Relaxed structures: F-43m ZnSe(110) on Cc BiScO3(010)

4 cells of ZnSe(110) on 1 of BiScO3(010), with [1-11] along [100]; the film is strained by +3.6% and +0.7% in the plane and −1.6% along its normal. The learned potential PET-MAD placed the film on the substrate, for up to three pairs of terminations. DFT then relaxed up to 6 Å on each side of the interface, with the rest of the substrate held and the rest of the film rigid, and the same atoms of each slab alone.

The interface (28 Bi, 84 O, 28 Sc, 40 Se and 40 Zn atoms), relaxed in r2SCAN+rVV10:
220
Lattice="9.8554 0 0 3.1643 9.5394 0 0 0 53.76" pbc="T T F"
O 7.744 7.409 7.068
O 2.59 7.514 7.118
O 6.696 0.191 7.402
O 5.26 9.184 7.432
O 3.398 2.335 7.864
Bi 7.872 9.281 7.915
Bi 4.428 7.354 7.956
O 6.529 4.521 8.116
Sc 11.245 8.618 8.256
Sc 7.896 6.057 8.443
Sc 1.803 1.287 8.515
Sc 4.739 3.571 8.582
Bi 7.828 2.641 8.659
O 9.546 0.689 8.757
Bi 11.278 4.926 8.78
O 10.018 6.947 8.854
O 9.033 4.473 9.259
O 3.651 4.884 9.594
O 5.853 2.31 9.659
O 1.302 2.957 9.775
O 3.156 7.679 9.848
O 7.553 7.339 10.009
O 2.153 0.262 10.226
O 10.587 9.199 10.274
Bi 9.796 0.09 10.818
O 8.321 2.323 10.822
O 11.109 5.437 10.901
Bi 9.661 7.333 10.966
Sc 9.81 3.663 11.23
Sc 6.537 1.275 11.321
Sc 3.261 6.061 11.267
Sc 6.406 8.463 11.353
Bi 3.117 2.504 11.597
O 4.633 0.48 11.709
Bi 6.526 4.78 11.695
O 5.16 6.797 11.745
O 1.119 2.531 12.534
O 3.684 4.45 12.523
O 8.568 4.82 12.501
O 6.078 2.873 12.578
O 7.661 7.643 12.911
O 6.986 0.05 12.988
O 2.702 7.301 12.955
O 5.266 9.22 12.966
Bi 4.948 0.025 13.842
O 3.53 2.054 13.793
O 6.171 5.288 13.795
Bi 4.718 7.301 13.858
Sc 1.598 1.283 14.201
Sc 4.845 3.665 14.163
Sc 8.108 6.053 14.184
Sc 11.355 8.434 14.221
Bi 8.063 2.531 14.526
Bi 1.602 4.795 14.543
O 9.517 0.518 14.589
O 10.04 6.824 14.592
O 6.047 2.531 15.43
O 8.611 4.45 15.418
O 3.641 4.82 15.396
O 1.151 2.873 15.474
O 2.733 7.643 15.806
O 2.059 0.05 15.884
O 7.629 7.301 15.85
O 10.193 9.22 15.862
Bi 0.02 0.025 16.737
O 8.457 2.054 16.688
O 11.099 5.288 16.691
Bi 9.646 7.301 16.754
Sc 6.526 1.283 17.096
Sc 9.773 3.665 17.059
Sc 3.18 6.053 17.079
Sc 6.427 8.434 17.117
Bi 3.136 2.531 17.422
Bi 6.53 4.795 17.439
O 4.589 0.518 17.485
O 5.112 6.824 17.488
O 1.119 2.531 18.325
O 3.684 4.45 18.314
O 8.568 4.82 18.292
O 6.078 2.873 18.369
O 2.702 7.301 18.746
O 7.661 7.643 18.702
O 6.986 0.05 18.779
O 5.266 9.22 18.757
Bi 4.948 0.025 19.633
O 3.53 2.054 19.584
O 6.171 5.288 19.587
Bi 4.718 7.301 19.65
Sc 1.598 1.283 19.992
Sc 4.845 3.665 19.954
Sc 8.108 6.053 19.975
Sc 11.355 8.434 20.013
Bi 8.063 2.531 20.317
Bi 1.602 4.795 20.334
O 9.517 0.518 20.381
O 10.04 6.824 20.383
O 6.047 2.531 21.221
O 8.611 4.45 21.21
O 3.641 4.82 21.188
O 1.151 2.873 21.265
O 2.793 7.629 21.517
O 7.651 7.35 21.646
O 10.278 9.223 21.716
O 2.069 0.098 21.766
Bi 9.82 0.018 22.483
O 8.46 2.06 22.452
O 11.129 5.258 22.474
Bi 9.669 7.301 22.532
Sc 3.208 6.059 22.824
Sc 9.746 3.682 22.868
Sc 6.584 1.323 22.974
Sc 6.444 8.391 22.95
Bi 3.095 2.468 23.083
O 4.584 0.597 23.229
O 5.101 6.91 23.325
Bi 6.389 4.745 23.383
O 4.058 4.403 23.764
O 1.026 2.371 24
O 8.69 4.798 24.232
O 6.148 2.803 24.393
O 2.587 7.29 24.358
O 7.822 7.71 24.498
O 6.989 0.076 24.6
O 5.674 9.19 24.866
O 3.392 2.16 25.268
Bi 4.763 0.191 25.366
O 6.267 5.275 25.46
Sc 1.371 1.225 25.622
Sc 8.356 6.161 25.641
Bi 4.504 7.351 25.561
Sc 11.326 8.384 25.583
Sc 4.547 3.804 25.692
O 3.22 9.239 26.146
O 10.17 6.91 26.261
O 3.303 5.18 26.39
Bi 7.49 3.277 26.729
Bi 11.15 4.719 26.721
O 1.179 2.421 27.131
O 5.522 3.296 27.441
O 8.238 5.14 27.463
Se 8.415 8.824 28.731
Se 5.285 6.682 28.76
Zn 4.696 4.342 28.906
Zn 7.702 6.398 28.916
Zn 1.072 2.087 29.007
Se 8.451 1.818 29.055
Se 2.131 4.351 29.273
Zn 10.62 9.203 29.43
Zn 4.466 0.584 30.707
Zn 4.49 7.793 30.75
Se 1.999 0.651 30.761
Se 5.241 2.976 30.887
Se 11.833 7.824 30.937
Zn 7.67 3.061 31.008
Se 8.514 5.374 30.966
Zn 10.931 5.549 31.077
Zn 1.208 1.827 32.803
Zn 4.435 4.24 32.83
Se 5.195 6.614 32.813
Se 8.451 9.01 32.795
Se 8.595 1.817 32.892
Se 1.975 4.192 32.904
Zn 7.653 6.662 32.865
Zn 10.918 9.04 32.886
Se 2.007 0.642 34.807
Zn 4.471 0.669 34.808
Se 5.262 3.027 34.807
Zn 7.725 3.054 34.808
Se 8.517 5.411 34.807
Zn 10.98 5.439 34.808
Zn 4.38 7.824 34.808
Se 11.771 7.796 34.807
Se 8.562 1.834 36.772
Zn 1.17 1.862 36.773
Se 1.961 4.219 36.772
Zn 4.425 4.247 36.773
Se 5.216 6.604 36.772
Zn 7.68 6.632 36.773
Se 8.471 8.989 36.772
Zn 10.935 9.017 36.773
Se 2.007 0.642 38.736
Zn 4.471 0.669 38.737
Se 5.262 3.027 38.736
Zn 7.725 3.054 38.737
Se 8.517 5.411 38.736
Zn 10.98 5.439 38.737
Zn 4.38 7.824 38.737
Se 11.771 7.796 38.736
Se 8.562 1.834 40.701
Zn 1.17 1.862 40.702
Se 1.961 4.219 40.701
Zn 4.425 4.247 40.702
Se 5.216 6.604 40.701
Zn 7.68 6.632 40.702
Se 8.471 8.989 40.701
Zn 10.935 9.017 40.702
Zn 4.465 0.677 42.641
Zn 7.72 3.062 42.641
Zn 10.975 5.447 42.641
Zn 4.374 7.832 42.641
Se 1.997 0.654 42.677
Se 5.252 3.039 42.677
Se 8.507 5.424 42.677
Se 11.762 7.809 42.677
Se 8.56 1.835 44.62
Se 1.96 4.22 44.62
Se 5.215 6.605 44.62
Se 8.469 8.989 44.62
Zn 1.168 1.859 44.694
Zn 4.423 4.244 44.694
Zn 7.678 6.628 44.694
Zn 10.933 9.013 44.694
Zn 4.237 1.02 46.092
Zn 7.492 3.405 46.092
Zn 10.747 5.79 46.092
Zn 4.147 8.175 46.092
Se 1.947 0.734 46.709
Se 5.202 3.119 46.709
Se 8.457 5.503 46.709
Se 11.712 7.888 46.709

The strained slab of F-43m ZnSe(110) alone (40 Se and 40 Zn atoms), relaxed in r2SCAN+rVV10:
80
Lattice="9.8554 0 0 3.1643 9.5394 0 0 0 32" pbc="T T F"
Se 8.501 1.923 7.046
Se 1.899 4.308 7.046
Se 5.153 6.694 7.045
Se 8.409 9.075 7.048
Zn 0.932 2.213 7.662
Zn 4.186 4.598 7.663
Zn 7.441 6.979 7.663
Zn 10.697 9.366 7.663
Se 2.002 0.642 9.136
Zn 4.468 0.667 9.058
Se 5.258 3.025 9.134
Zn 7.723 3.053 9.059
Se 8.514 5.411 9.137
Zn 10.979 5.438 9.059
Zn 4.377 7.823 9.059
Se 11.766 7.796 9.136
Se 8.55 1.849 11.078
Zn 1.166 1.874 11.113
Se 1.951 4.234 11.078
Zn 4.422 4.258 11.112
Se 5.205 6.619 11.078
Zn 7.676 6.644 11.113
Se 8.46 9.004 11.077
Zn 10.931 9.028 11.113
Se 2.009 0.643 13.053
Zn 4.472 0.671 13.054
Se 5.264 3.028 13.053
Zn 7.727 3.055 13.054
Se 8.518 5.413 13.053
Zn 10.982 5.44 13.054
Zn 4.382 7.825 13.054
Se 11.773 7.797 13.053
Se 8.564 1.835 15.018
Zn 1.172 1.863 15.018
Se 1.963 4.22 15.018
Zn 4.427 4.248 15.018
Se 5.218 6.605 15.018
Zn 7.682 6.633 15.018
Se 8.473 8.99 15.018
Zn 10.937 9.018 15.018
Se 2.009 0.643 16.982
Zn 4.472 0.671 16.983
Se 5.264 3.028 16.982
Zn 7.727 3.055 16.983
Se 8.518 5.413 16.982
Zn 10.982 5.44 16.983
Zn 4.382 7.825 16.983
Se 11.773 7.797 16.982
Se 8.564 1.835 18.947
Zn 1.172 1.863 18.948
Se 1.963 4.22 18.947
Zn 4.427 4.248 18.948
Se 5.218 6.605 18.947
Zn 7.682 6.633 18.948
Se 8.473 8.99 18.947
Zn 10.937 9.018 18.948
Se 1.999 0.655 20.923
Zn 4.467 0.678 20.886
Se 5.254 3.04 20.923
Zn 7.721 3.063 20.886
Se 8.509 5.425 20.923
Zn 10.976 5.448 20.886
Zn 4.376 7.833 20.886
Se 11.764 7.81 20.923
Se 8.562 1.836 22.865
Zn 1.17 1.86 22.94
Se 1.962 4.221 22.865
Zn 4.425 4.245 22.94
Se 5.216 6.606 22.865
Zn 7.68 6.63 22.94
Se 8.471 8.991 22.865
Zn 10.935 9.014 22.94
Zn 4.239 1.021 24.338
Zn 7.494 3.406 24.338
Zn 10.749 5.791 24.338
Zn 4.149 8.176 24.338
Se 1.949 0.735 24.955
Se 5.204 3.12 24.955
Se 8.459 5.505 24.955
Se 11.714 7.889 24.955
